Relaxed point defects in KLaSe2 (R-3m)

Each is one defect in a periodic cell, named by the atoms that it adds and removes. Nearby atoms may have rearranged, and its site needn't be the most stable one. Unless it was free, the lattice is the bulk crystal's, which may come from another functional.

One Se vacancy (K12La12Se23, charge +1, atomic moments summing to 0.2 μB), loosely relaxed in r2SCAN+rVV10:
47
Lattice="-8.8338 2.5501 -7.5335 -2.2084 -8.9253 -7.5335 -11.0422 1.275 7.5335" pbc="T T T"
La -11.037 -3.749 -11.382
Se -6.662 -6.388 -9.688
Se -13.223 -2.577 -9.682
Se -8.864 -2.572 -9.688
K -17.657 -5.089 -7.551
K -13.278 -5.082 -7.515
K -8.807 -5.083 -7.504
K -11.037 -1.28 -7.545
Se -8.834 -7.652 -5.397
Se -4.397 -7.658 -5.371
Se -19.896 -3.834 -5.373
Se -15.465 -3.83 -5.385
Se -11.047 -3.821 -5.399
Se -6.612 -3.815 -5.381
Se -13.256 -0.004 -5.403
Se -8.832 0.023 -5.372
La -15.436 -6.374 -3.751
La -11.029 -6.365 -3.766
La -6.626 -6.374 -3.77
La -13.262 -2.57 -3.758
La -17.669 -2.549 -3.765
La -8.836 -2.548 -3.771
La -11.108 1.239 -3.843
La -6.56 1.245 -3.847
La -15.478 1.275 -3.761
La -4.412 -2.55 -3.741
Se -11.036 -1.237 -2.16
Se -13.216 2.539 -2.16
Se -13.244 -5.098 -2.137
Se -8.823 -5.092 -2.149
Se -15.463 -1.277 -2.15
Se -2.203 -1.27 -2.139
Se -6.634 -1.237 -2.149
Se -17.662 2.556 -2.138
K -13.248 -7.647 -0.001
K -15.472 -3.825 -0.017
K -11.029 -3.817 -0.019
K -6.63 -3.826 -0.009
K -17.675 -0.011 -0.017
K -13.252 0.002 -0.017
K -8.833 -0.031 0.021
K -4.419 0.01 -0.01
Se -8.842 -2.551 2.149
Se -13.255 -2.541 2.138
Se -15.456 1.269 2.139
Se -11.036 1.282 2.135
La -11.031 -1.252 3.781

One La vacancy (K12La11Se24, charge -3), relaxed in r2SCAN+rVV10:
47
Lattice="-8.8338 2.5501 -7.5335 -2.2084 -8.9253 -7.5335 -11.0422 1.275 7.5335" pbc="T T T"
La -11.047 -3.822 -11.304
Se -11.042 -6.381 -9.67
Se -6.656 -6.372 -9.699
Se -13.214 -2.554 -9.682
Se -8.841 -2.586 -9.696
K -17.725 -5.076 -7.624
K -4.485 -5.096 -7.53
K -6.648 -1.342 -7.53
K -15.374 -1.233 -7.512
K -11.016 -1.215 -7.547
K -13.188 -5.134 -7.446
K -8.901 -5.144 -7.447
Se -8.652 -7.746 -5.474
Se -11.029 -3.627 -5.475
Se -4.386 -7.661 -5.379
Se -19.873 -3.827 -5.402
Se -15.478 -3.825 -5.433
Se -6.621 -3.826 -5.396
Se -13.24 0.002 -5.352
Se -8.824 0.023 -5.38
La -15.35 -6.368 -3.787
La -6.728 -6.385 -3.753
La -13.2 -2.642 -3.772
La -8.89 -2.642 -3.751
La -4.414 -2.557 -3.769
La -17.656 -2.547 -3.773
La -11.047 1.267 -3.771
La -6.622 1.263 -3.771
La -15.511 1.354 -3.771
Se -15.466 -1.286 -2.189
Se -13.429 -5.012 -2.065
Se -11.035 -1.26 -2.113
Se -6.603 -1.25 -2.149
Se -2.207 -1.28 -2.148
Se -17.678 2.346 -2.066
Se -13.231 2.542 -2.113
Se -8.639 -4.993 -2.042
K -13.177 -7.614 -0.093
K -11.049 -3.893 -0.094
K -13.332 -0.052 -0.031
K -4.346 -0.012 -0.012
K -8.827 0.059 0.087
Se -11.235 1.158 2.036
Se -13.269 -2.584 2.142
Se -8.839 -2.574 2.1
Se -15.491 1.269 2.144
La -10.98 -1.196 3.744

One La vacancy (K12La11Se24, charge -2, atomic moments summing to 0.6 μB), relaxed in r2SCAN+rVV10:
47
Lattice="-8.8338 2.5501 -7.5335 -2.2084 -8.9253 -7.5335 -11.0422 1.275 7.5335" pbc="T T T"
La -11.041 -3.825 -11.305
Se -11.037 -6.378 -9.671
Se -6.631 -6.381 -9.702
Se -13.206 -2.552 -9.673
Se -8.835 -2.562 -9.7
K -17.708 -5.07 -7.608
K -11.009 -1.216 -7.562
K -13.206 -5.14 -7.466
K -8.882 -5.133 -7.467
K -4.488 -5.1 -7.515
K -6.655 -1.344 -7.516
K -15.38 -1.235 -7.516
Se -8.68 -7.738 -5.46
Se -11.04 -3.654 -5.463
Se -4.408 -7.652 -5.372
Se -19.879 -3.83 -5.406
Se -15.467 -3.815 -5.426
Se -6.628 -3.832 -5.377
Se -13.231 0.007 -5.376
Se -8.829 0.004 -5.374
La -15.383 -6.392 -3.839
La -17.669 -2.557 -3.785
La -13.217 -2.604 -3.774
La -4.409 -2.557 -3.767
La -15.484 1.323 -3.769
La -11.043 1.272 -3.755
La -6.622 1.269 -3.772
La -6.701 -6.37 -3.702
La -8.866 -2.623 -3.709
Se -15.476 -1.292 -2.17
Se -2.199 -1.273 -2.159
Se -13.403 -5.019 -2.085
Se -11.048 -1.262 -2.116
Se -6.597 -1.247 -2.142
Se -17.667 2.369 -2.081
Se -13.239 2.532 -2.112
Se -8.656 -5 -2.04
K -13.197 -7.624 -0.075
K -11.033 -3.88 -0.076
K -13.329 -0.05 -0.027
K -4.344 -0.007 -0.026
K -8.84 0.047 0.067
Se -11.217 1.168 2.03
Se -13.274 -2.589 2.131
Se -8.824 -2.569 2.111
Se -15.502 1.262 2.132
La -11.012 -1.209 3.703

One interstitial Se atom (K12La12Se25, charge -2), relaxed in r2SCAN+rVV10:
49
Lattice="-8.8338 2.5501 -7.5335 -2.2084 -8.9253 -7.5335 -11.0422 1.275 7.5335" pbc="T T T"
K -11.007 -6.354 -15.002
La -11.054 -3.885 -11.136
Se -6.61 -6.37 -9.633
Se -13.259 -2.504 -9.627
Se -8.821 -2.542 -9.635
Se -11.163 -6.447 -9.541
K -4.423 -5.156 -7.544
K -17.704 -5.07 -7.514
K -13.272 -5.05 -7.504
K -8.846 -5.109 -7.49
K -15.421 -1.251 -7.504
K -11.031 -1.265 -7.499
K -6.679 -1.252 -7.544
Se -8.77 -7.627 -5.362
Se -15.481 -3.834 -5.406
Se -10.99 -3.78 -5.362
Se -6.598 -3.808 -5.425
Se -13.278 -0.016 -5.355
Se -4.428 -7.694 -5.345
Se -19.909 -3.843 -5.317
Se -8.877 0.012 -5.341
La -15.455 -6.485 -3.851
La -4.298 -2.487 -3.851
La -6.574 -6.324 -3.772
La -17.727 -2.586 -3.774
La -13.255 -2.613 -3.799
La -8.763 -2.533 -3.766
La -15.516 1.302 -3.799
La -11.054 1.27 -3.769
La -10.958 -6.326 -3.626
La -6.68 1.299 -3.601
Se -15.526 -1.315 -2.229
Se -10.999 -1.344 -2.187
Se -13.29 2.623 -2.186
Se -13.256 -5.092 -2.126
Se -8.713 -5.033 -2.072
Se -6.586 -1.304 -2.096
Se -17.664 2.541 -2.126
Se -2.182 -1.259 -1.887
K -13.28 -0.018 -0.592
K -11.035 -3.87 0.019
K -8.8 -0.048 0.03
K -4.404 0.006 0.036
Se -13.266 -3.048 2.124
Se -8.852 -2.566 2.13
Se -15.9 1.508 2.124
Se -10.584 1.537 2.125
Se -13.231 0.013 2.231
La -11.137 -1.215 3.68

One interstitial Se atom (K12La12Se25, charge -1, atomic moments summing to 0.7 μB), relaxed in r2SCAN+rVV10:
49
Lattice="-8.8338 2.5501 -7.5335 -2.2084 -8.9253 -7.5335 -11.0422 1.275 7.5335" pbc="T T T"
La -11.038 -3.89 -11.12
Se -6.587 -6.363 -9.614
Se -13.268 -2.564 -9.587
Se -8.805 -2.52 -9.623
Se -11.147 -6.432 -9.542
K -17.696 -5.035 -7.552
K -22.03 -5.071 -7.478
K -13.288 -5.084 -7.493
K -8.812 -5.084 -7.495
K -15.466 -1.28 -7.483
K -11.007 -1.272 -7.489
Se -8.799 -7.626 -5.39
Se -4.389 -7.647 -5.359
Se -15.484 -3.858 -5.385
Se -11.004 -3.809 -5.392
Se -6.556 -3.79 -5.406
Se -13.265 -0.011 -5.379
Se -8.815 0.022 -5.356
Se -19.894 -3.839 -5.301
La -15.478 -6.505 -3.828
La -6.593 -6.333 -3.8
La -13.257 -2.611 -3.811
La -8.775 -2.547 -3.804
La -15.515 1.295 -3.812
La -11.037 1.278 -3.827
La -10.989 -6.344 -3.693
La -17.697 -2.57 -3.75
La -4.427 -2.557 -3.627
La -6.685 1.313 -3.569
Se -13.257 -5.107 -2.153
Se -15.464 -1.282 -2.204
Se -10.964 -1.343 -2.242
Se -17.678 2.544 -2.153
Se -13.271 2.638 -2.234
Se -8.746 -5.053 -2.125
Se -6.645 -1.289 -2.049
Se -2.184 -1.26 -1.9
K -13.101 0.065 -0.629
K -10.998 -3.885 -0.016
K -15.4 -3.817 0.004
K -17.632 0.038 0.001
K -8.834 -0.043 0.043
K -4.398 0.027 0.047
Se -13.628 -0.17 2.148
Se -10.769 1.427 2.141
Se -13.125 -2.969 2.169
Se -8.877 -2.557 2.152
Se -15.783 1.602 2.172
La -11.172 -1.216 3.699

One interstitial K atom (K13La12Se24, charge +1), relaxed in r2SCAN+rVV10:
49
Lattice="-8.8338 2.5501 -7.5335 -2.2084 -8.9253 -7.5335 -11.0422 1.275 7.5335" pbc="T T T"
K -11.027 -6.366 -15.046
La -11.05 -3.858 -11.263
Se -6.638 -6.375 -9.699
Se -8.84 -2.562 -9.701
Se -11.063 -6.39 -9.642
Se -13.247 -2.575 -9.612
K -4.422 -5.537 -7.594
K -7.006 -1.059 -7.597
K -17.677 -5.108 -7.529
K -13.228 -5.079 -7.511
K -8.82 -5.092 -7.536
K -15.487 -1.293 -7.493
K -11.048 -1.283 -7.504
Se -8.806 -7.615 -5.401
Se -15.466 -3.859 -5.411
Se -19.914 -3.848 -5.394
Se -10.997 -3.819 -5.404
Se -13.242 0.003 -5.411
Se -4.429 -7.686 -5.335
Se -6.614 -3.818 -5.333
Se -8.868 0.005 -5.335
La -15.445 -6.365 -3.77
La -10.995 -6.346 -3.756
La -17.698 -2.569 -3.837
La -13.228 -2.572 -3.838
La -15.462 1.302 -3.835
La -6.631 -6.371 -3.726
La -8.833 -2.562 -3.726
La -11.061 1.261 -3.747
La -6.653 1.283 -3.729
La -4.409 -2.55 -3.522
Se -15.463 -1.281 -2.364
Se -13.228 -5.095 -2.162
Se -17.651 2.569 -2.163
Se -8.818 -5.094 -2.108
Se -11.047 -1.306 -2.147
Se -6.644 -1.262 -2.08
Se -2.162 -1.249 -2.088
Se -13.276 2.56 -2.146
K -12.868 0.22 -0.054
K -11.053 -3.831 0.004
K -8.806 0.009 0.023
K -4.426 -0.004 0.03
K -15.453 -1.271 0.547
Se -8.865 -2.539 2.124
Se -13.256 -2.562 2.201
Se -15.469 1.275 2.203
Se -10.993 1.305 2.187
La -11.028 -1.267 3.762

One interstitial La atom (K12La13Se24, charge +3), relaxed in r2SCAN+rVV10:
49
Lattice="-8.8338 2.5501 -7.5335 -2.2084 -8.9253 -7.5335 -11.0422 1.275 7.5335" pbc="T T T"
La -11.078 -3.894 -11.276
Se -6.662 -6.43 -9.756
Se -8.9 -2.554 -9.756
Se -11.075 -6.395 -9.667
Se -13.246 -2.599 -9.603
K -4.444 -5.73 -7.673
K -7.182 -0.986 -7.674
K -8.845 -5.108 -7.574
K -22.043 -5.077 -7.509
K -17.674 -5.067 -7.55
K -13.222 -5.069 -7.496
K -15.513 -1.306 -7.469
K -11.064 -1.293 -7.477
Se -8.788 -7.616 -5.396
Se -19.913 -3.845 -5.386
Se -15.474 -3.841 -5.369
Se -10.987 -3.806 -5.395
Se -6.512 -3.762 -5.448
Se -13.288 -0.023 -5.378
Se -4.429 -7.71 -5.333
Se -8.889 0.017 -5.334
La -15.399 -6.352 -3.776
La -10.972 -6.339 -3.762
La -17.731 -2.585 -3.817
La -13.209 -2.584 -3.825
La -11.085 1.247 -3.765
La -15.467 1.325 -3.826
La -6.615 -6.402 -3.736
La -8.848 -2.531 -3.735
La -6.703 1.28 -3.743
La -4.402 -2.541 -3.282
Se -13.212 -5.103 -2.179
Se -8.774 -5.068 -2.158
Se -11.025 -1.327 -2.158
Se -17.649 2.582 -2.177
Se -13.286 2.587 -2.159
Se -15.473 -1.285 -2.138
Se -6.665 -1.246 -2.07
Se -2.128 -1.23 -2.067
K -12.685 0.326 -0.118
K -11.017 -3.85 -0.016
K -8.791 0.009 0.039
K -4.44 -0.014 0.056
La -15.439 -1.264 0.677
Se -13.338 -2.498 2.098
Se -15.458 1.174 2.097
Se -8.856 -2.555 2.164
Se -10.968 1.319 2.204
La -10.992 -1.233 3.756

One interstitial La atom (K12La13Se24, charge +2, atomic moments summing to 0.6 μB), relaxed in r2SCAN+rVV10:
49
Lattice="-8.8338 2.5501 -7.5335 -2.2084 -8.9253 -7.5335 -11.0422 1.275 7.5335" pbc="T T T"
La -11.077 -3.876 -11.277
Se -11.076 -6.393 -9.665
Se -6.662 -6.419 -9.742
Se -8.888 -2.559 -9.74
Se -13.25 -2.633 -9.602
K -4.44 -5.709 -7.674
K -7.161 -0.991 -7.674
K -8.85 -5.11 -7.569
K -22.037 -5.074 -7.509
K -17.672 -5.058 -7.545
K -13.223 -5.071 -7.496
K -15.483 -1.291 -7.488
K -11.094 -1.279 -7.507
Se -8.792 -7.633 -5.395
Se -19.904 -3.841 -5.384
Se -15.464 -3.839 -5.371
Se -11.004 -3.801 -5.395
Se -6.574 -3.796 -5.446
Se -13.277 -0.018 -5.37
Se -4.43 -7.714 -5.344
Se -8.893 0.017 -5.346
La -15.416 -6.369 -3.772
La -10.971 -6.337 -3.771
La -17.717 -2.577 -3.811
La -13.22 -2.575 -3.808
La -11.081 1.248 -3.76
La -15.462 1.308 -3.81
La -6.61 -6.387 -3.739
La -8.831 -2.533 -3.74
La -6.692 1.27 -3.742
La -4.409 -2.545 -3.364
Se -13.207 -5.106 -2.179
Se -11.019 -1.325 -2.154
Se -17.649 2.587 -2.18
Se -13.28 2.589 -2.156
Se -8.785 -5.073 -2.148
Se -15.477 -1.29 -2.133
Se -6.696 -1.231 -2.065
Se -2.106 -1.216 -2.063
K -12.706 0.311 -0.124
K -11.009 -3.851 -0.011
K -8.795 0.01 0.038
K -4.442 -0.045 0.028
La -15.438 -1.261 0.761
Se -13.282 -2.536 2.1
Se -15.466 1.244 2.099
Se -8.848 -2.549 2.162
Se -10.972 1.317 2.192
La -11.018 -1.24 3.757

Se in place of one K atom (K11La12Se25, charge +1), loosely relaxed in r2SCAN+rVV10:
48
Lattice="-8.8338 2.5501 -7.5335 -2.2084 -8.9253 -7.5335 -11.0422 1.275 7.5335" pbc="T T T"
La -11.076 -3.861 -11.348
Se -11.045 -6.389 -9.699
Se -6.617 -6.366 -9.684
Se -8.858 -2.594 -9.684
Se -13.261 -2.519 -9.669
Se -8.845 1.18 -8.185
K -13.259 -5.11 -7.562
K -8.843 -5.132 -7.542
K -17.689 -5.034 -7.486
K -6.61 -1.353 -7.522
K -11.081 -1.342 -7.549
Se -8.841 0.053 -5.476
Se -4.482 -7.619 -5.368
Se -19.866 -3.805 -5.371
Se -15.449 -3.758 -5.428
Se -11.039 -3.771 -5.424
Se -6.626 -3.829 -5.387
Se -13.284 0.052 -5.422
Se -8.91 -7.654 -5.304
La -15.438 -6.237 -3.826
La -11.091 -6.236 -3.804
La -4.487 -2.595 -3.799
La -17.68 -2.545 -3.767
La -13.251 -2.498 -3.766
La -8.837 -2.531 -3.768
La -15.421 1.231 -3.801
La -11.061 1.346 -3.8
La -6.6 1.32 -3.795
La -6.641 -6.378 -3.729
Se -13.267 -5.036 -2.194
Se -8.87 -5.048 -2.153
Se -11.019 -1.224 -2.191
Se -6.61 -1.248 -2.174
Se -15.462 -1.242 -2.128
Se -13.312 2.54 -2.125
Se -2.098 -1.112 -1.991
Se -17.804 2.688 -2.002
K -15.422 -3.884 -0.004
K -11.102 -3.853 -0.001
K -6.664 -3.782 -0.018
K -13.223 0 0.012
K -8.851 0.011 -0.001
K -4.45 0.093 0.043
Se -13.271 -2.52 2.169
Se -8.856 -2.515 2.172
Se -15.409 1.256 2.184
Se -11.046 1.252 2.206
La -11.069 -1.357 3.768

Se in place of one K atom (K11La12Se25, charge +3), relaxed in r2SCAN+rVV10:
48
Lattice="-8.8338 2.5501 -7.5335 -2.2084 -8.9253 -7.5335 -11.0422 1.275 7.5335" pbc="T T T"
La -11.034 -3.763 -11.294
Se -11.033 -6.346 -9.784
Se -6.716 -6.328 -9.769
Se -8.82 -2.637 -9.751
Se -13.243 -2.621 -9.745
K -17.556 -5.167 -7.558
K -11.026 -1.303 -7.565
K -13.229 -5.128 -7.523
K -8.892 -5.101 -7.542
K -4.498 -4.985 -7.523
K -15.451 -1.274 -7.519
K -6.647 -1.262 -7.529
Se -4.054 -7.849 -5.909
Se -20.243 -4.041 -5.914
Se -8.847 -0.004 -5.455
Se -8.827 -7.613 -5.364
Se -6.645 -3.845 -5.381
Se -13.25 0.045 -5.43
Se -15.406 -3.862 -5.273
Se -11.123 -3.882 -5.284
La -13.228 -2.368 -3.875
La -8.859 -2.551 -3.795
La -4.413 -2.569 -3.762
La -10.99 1.222 -3.79
La -6.658 1.163 -3.782
La -15.446 1.342 -3.751
La -15.55 -6.471 -3.722
La -11.027 -6.454 -3.717
La -6.774 -6.259 -3.665
La -17.491 -2.448 -3.676
Se -13.152 2.604 -2.256
Se -11.056 -1.255 -2.168
Se -6.663 -1.301 -2.171
Se -8.866 -5.081 -2.083
Se -2.216 -1.291 -2.074
Se -15.386 -1.244 -2.113
Se -17.666 2.548 -2.067
Se -13.266 -5.56 -1.551
K -4.505 -0.005 -0.086
K -10.983 -3.674 0.029
K -8.843 0.034 0.01
K -13.202 0.051 0.027
Se -13.249 -7.237 0.197
Se -13.244 -2.551 2.143
Se -15.457 1.255 2.147
Se -8.808 -2.541 2.193
Se -11.052 1.305 2.233
La -11.051 -1.268 3.823

Se in place of one K atom (K11La12Se25, charge -1), relaxed in r2SCAN+rVV10:
48
Lattice="-8.8338 2.5501 -7.5335 -2.2084 -8.9253 -7.5335 -11.0422 1.275 7.5335" pbc="T T T"
La -11.051 -3.845 -11.333
Se -11.036 -6.365 -9.665
Se -8.843 -2.559 -9.68
Se -13.253 -2.545 -9.67
Se -6.614 -6.376 -9.64
K -17.644 -5.076 -7.451
K -13.251 -5.091 -7.521
K -8.863 -5.089 -7.528
K -4.405 -5.125 -7.52
K -15.446 -1.285 -7.526
K -10.956 -1.212 -7.531
K -6.697 -1.177 -7.529
Se -8.897 -7.604 -5.354
Se -11.043 -3.832 -5.373
Se -6.686 -3.836 -5.408
Se -13.229 0.042 -5.434
Se -4.464 -7.618 -5.347
Se -15.453 -3.862 -5.341
Se -19.851 -3.818 -5.338
Se -8.826 -0.028 -5.302
La -4.503 -2.588 -3.834
La -13.25 -2.499 -3.796
La -15.426 1.267 -3.812
La -11.017 1.307 -3.788
La -6.617 1.283 -3.776
La -11.118 -6.372 -3.667
La -6.649 -6.382 -3.729
La -17.662 -2.569 -3.737
La -8.866 -2.544 -3.72
La -15.372 -6.419 -3.625
Se -8.856 -5.099 -2.092
Se -13.249 -4.901 -2.148
Se -6.635 -1.28 -2.127
Se -15.466 -1.243 -2.132
Se -11.058 -1.24 -2.124
Se -13.245 2.547 -2.134
Se -17.415 2.566 -2.098
Se -2.588 -1.286 -2.042
K -11.078 -3.864 0.034
K -13.271 0.019 0.002
K -8.845 0.01 0.006
K -4.494 0.096 0.086
Se -8.819 -2.561 2.141
Se -13.281 -2.546 2.138
Se -11.051 1.281 2.117
Se -15.424 1.286 2.18
La -11.047 -1.296 3.749
Se -11.181 0.374 6.022

Se in place of one K atom (K11La12Se25, charge -3), relaxed in r2SCAN+rVV10:
48
Lattice="-8.8338 2.5501 -7.5335 -2.2084 -8.9253 -7.5335 -11.0422 1.275 7.5335" pbc="T T T"
La -11.047 -3.797 -11.327
Se -6.622 -6.322 -9.667
Se -8.851 -2.671 -9.659
Se -13.283 -2.521 -9.679
Se -11.057 -6.346 -9.636
Se -8.874 1.037 -8.163
K -10.99 -1.19 -7.569
K -17.761 -5.061 -7.51
K -13.263 -5.07 -7.534
K -8.854 -5.102 -7.548
Se -8.786 -7.612 -5.5
Se -13.158 -0.003 -5.463
Se -6.734 -3.86 -5.441
Se -15.486 -3.765 -5.447
Se -11.036 -3.78 -5.424
Se -4.451 -7.608 -5.331
Se -19.877 -3.803 -5.336
Se -8.818 -0.082 -5.095
La -4.498 -2.551 -3.903
La -15.403 1.257 -3.897
La -11.031 -6.361 -3.796
La -15.502 -6.348 -3.814
La -17.697 -2.497 -3.776
La -13.255 -2.538 -3.794
La -11.008 1.297 -3.78
La -6.64 1.286 -3.751
La -6.645 -6.39 -3.746
La -8.85 -2.565 -3.685
Se -2.664 -1.11 -2.373
Se -17.236 2.689 -2.346
Se -13.26 -5.047 -2.236
Se -8.838 -5.1 -2.077
Se -15.442 -1.26 -2.149
Se -11.105 -1.279 -2.097
Se -6.639 -1.276 -2.091
Se -13.222 2.54 -2.128
K -15.412 -3.878 -0.007
K -11.119 -3.869 0.04
K -6.632 -3.777 0.006
K -13.259 0.006 0.03
K -8.886 -0.008 0.032
K -4.317 0.045 0.002
K -17.745 0.111 -0.032
Se -15.537 1.334 2.032
Se -13.242 -2.525 2.187
Se -8.885 -2.512 2.183
Se -11.051 1.289 2.176
La -11.065 -1.09 4.256

Se in place of one K atom (K11La12Se25, charge +2, atomic moments summing to 0.6 μB), loosely relaxed in r2SCAN+rVV10:
48
Lattice="-8.8338 2.5501 -7.5335 -2.2084 -8.9253 -7.5335 -11.0422 1.275 7.5335" pbc="T T T"
La -11.059 -3.856 -11.344
Se -11.039 -6.396 -9.718
Se -6.61 -6.373 -9.682
Se -13.272 -2.535 -9.698
Se -8.858 -2.511 -9.688
Se -8.845 1.567 -7.981
K -13.262 -5.108 -7.564
K -8.856 -5.123 -7.557
K -17.668 -5.048 -7.479
K -11.104 -1.373 -7.547
K -6.571 -1.377 -7.52
Se -8.837 0.084 -5.569
Se -4.468 -7.633 -5.378
Se -19.864 -3.81 -5.387
Se -15.455 -3.765 -5.408
Se -11.05 -3.798 -5.419
Se -6.65 -3.849 -5.402
Se -13.268 0.039 -5.428
Se -8.935 -7.679 -5.295
La -15.428 -6.232 -3.818
La -11.097 -6.245 -3.8
La -8.858 -2.577 -3.763
La -4.53 -2.629 -3.836
La -17.69 -2.539 -3.751
La -13.243 -2.511 -3.76
La -15.39 1.205 -3.823
La -11.069 1.349 -3.784
La -6.574 1.338 -3.794
La -6.662 -6.408 -3.746
Se -8.873 -5.066 -2.155
Se -13.263 -5.048 -2.18
Se -6.629 -1.254 -2.21
Se -11.004 -1.225 -2.204
Se -15.458 -1.248 -2.142
Se -13.31 2.527 -2.131
Se -1.966 -1.143 -1.871
Se -17.923 2.655 -1.885
K -15.429 -3.893 -0.013
K -11.096 -3.862 -0.01
K -6.653 -3.799 -0.031
K -13.228 -0.002 -0.003
K -8.844 0.013 -0.02
K -4.471 0.083 0.044
Se -13.289 -2.523 2.149
Se -8.835 -2.526 2.154
Se -15.39 1.245 2.209
Se -11.052 1.261 2.193
La -11.064 -1.357 3.647

Se in place of one K atom (K11La12Se25, charge -2, atomic moments summing to 0.7 μB), loosely relaxed in r2SCAN+rVV10:
48
Lattice="-8.8338 2.5501 -7.5335 -2.2084 -8.9253 -7.5335 -11.0422 1.275 7.5335" pbc="T T T"
La -11.046 -3.821 -11.327
Se -11.047 -6.363 -9.654
Se -8.848 -2.598 -9.653
Se -13.271 -2.543 -9.681
Se -6.63 -6.352 -9.643
K -10.912 -1.1 -7.576
K -17.669 -5.073 -7.483
K -13.254 -5.084 -7.519
K -8.881 -5.1 -7.536
Se -13.162 0.002 -5.472
Se -8.858 -7.614 -5.422
Se -6.739 -3.862 -5.447
Se -15.476 -3.836 -5.374
Se -11.046 -3.841 -5.382
Se -4.454 -7.616 -5.344
Se -19.857 -3.819 -5.329
Se -8.82 -0.056 -5.232
La -4.518 -2.589 -3.901
La -15.394 1.236 -3.889
La -13.248 -2.529 -3.801
La -11.011 1.302 -3.788
La -6.63 1.276 -3.759
La -15.449 -6.406 -3.674
La -11.083 -6.405 -3.668
La -6.651 -6.396 -3.745
La -8.862 -2.566 -3.716
La -17.678 -2.527 -3.747
Se -13.263 -4.967 -2.177
Se -2.678 -1.266 -2.226
Se -17.241 2.558 -2.219
Se -8.845 -5.103 -2.08
Se -15.448 -1.257 -2.143
Se -11.078 -1.26 -2.119
Se -6.669 -1.283 -2.12
Se -13.213 2.535 -2.142
K -15.43 -3.855 0.007
K -11.097 -3.865 0.045
K -6.62 -3.813 0.008
K -13.266 0.015 0.013
K -8.875 -0.004 0.023
K -4.42 0.062 0.03
K -17.791 0.195 -0.036
Se -15.48 1.313 2.105
Se -13.237 -2.529 2.17
Se -8.875 -2.534 2.17
Se -11.056 1.283 2.178
La -11.058 -1.164 4.008
Se -11.107 0.259 6.471

Se in place of one La atom (K12La11Se25, charge +1), relaxed in r2SCAN+rVV10:
48
Lattice="-8.8338 2.5501 -7.5335 -2.2084 -8.9253 -7.5335 -11.0422 1.275 7.5335" pbc="T T T"
La -11.063 -3.825 -11.304
Se -11.048 -6.378 -9.703
Se -6.606 -6.393 -9.675
Se -13.303 -2.56 -9.681
Se -8.84 -2.521 -9.676
K -11.068 -1.296 -7.556
K -2.212 -8.923 -7.537
K -17.688 -5.094 -7.534
K -13.257 -5.117 -7.547
K -8.856 -5.11 -7.54
Se -4.467 -7.637 -5.401
Se -19.899 -3.835 -5.375
Se -15.471 -3.826 -5.386
Se -6.642 -3.833 -5.394
Se -13.276 -0.013 -5.414
Se -8.852 -0.047 -5.399
Se -9.091 -7.536 -5.257
Se -11.073 -4.099 -5.26
La -15.438 -6.372 -3.76
Se -11.058 -6.384 -3.784
La -6.67 -6.384 -3.77
La -17.686 -2.56 -3.765
La -13.264 -2.565 -3.771
La -8.864 -2.586 -3.767
La -4.426 -2.555 -3.772
La -15.478 1.271 -3.772
La -11.052 1.274 -3.788
La -6.636 1.262 -3.773
Se -13.038 -5.212 -2.269
Se -9.066 -5.235 -2.268
Se -11.063 -1.277 -2.161
Se -13.266 2.536 -2.16
Se -15.46 -1.275 -2.13
Se -6.661 -1.311 -2.149
Se -2.213 -1.275 -2.145
K -6.679 -3.851 -0.003
K -15.443 -3.828 0.009
K -11.05 -3.843 -0.004
K -17.665 0.019 0.01
K -13.234 0.011 -0.008
K -8.854 0.005 -0.012
K -4.449 -0.009 -0.021
Se -8.844 -2.556 2.149
Se -13.232 -2.523 2.143
Se -15.427 1.28 2.144
Se -10.814 1.41 2.272
La -11.033 -1.253 3.77
Se -8.825 0.248 5.262

Se in place of one La atom (K12La11Se25, charge -1), relaxed in r2SCAN+rVV10:
48
Lattice="-8.8338 2.5501 -7.5335 -2.2084 -8.9253 -7.5335 -11.0422 1.275 7.5335" pbc="T T T"
La -11.036 -3.814 -11.31
Se -11.046 -6.369 -9.685
Se -6.712 -6.363 -9.679
Se -13.272 -2.566 -9.707
Se -8.82 -2.513 -9.668
K -17.669 -5.101 -7.573
K -15.475 -1.313 -7.554
K -13.257 -5.095 -7.518
K -11.039 -1.359 -7.535
K -8.895 -5.191 -7.439
K -4.631 -4.988 -7.431
Se -8.408 -7.884 -5.66
Se -4.331 -7.664 -5.394
Se -19.867 -3.835 -5.387
Se -15.478 -3.816 -5.387
Se -6.681 -3.774 -5.359
Se -13.189 -0.128 -5.398
Se -8.848 -0.052 -5.403
Se -11.126 -4.061 -5.187
La -6.673 -6.445 -3.87
La -15.417 1.326 -3.902
Se -11.059 -6.349 -3.819
La -4.411 -2.551 -3.773
La -17.668 -2.534 -3.75
La -11.039 1.26 -3.792
La -6.634 1.261 -3.769
La -15.413 -6.302 -3.659
La -8.884 -2.609 -3.719
La -13.307 -2.605 -3.618
Se -9.001 -5.258 -2.306
Se -17.59 2.75 -2.346
Se -6.636 -1.31 -2.151
Se -2.146 -1.326 -2.184
Se -13.229 2.535 -2.15
Se -15.515 -1.164 -2.133
Se -11.026 -1.25 -2.091
Se -13.668 -4.879 -1.868
K -13.178 -7.574 -0.098
K -11.118 -3.903 -0.072
K -4.196 -0.12 -0.101
K -13.228 0.037 0.018
K -17.665 0.091 -0.014
K -8.748 0.074 0.067
Se -8.848 -2.58 2.082
Se -13.228 -2.513 2.146
Se -15.427 1.295 2.167
Se -10.856 1.451 2.295
La -10.969 -1.223 3.731
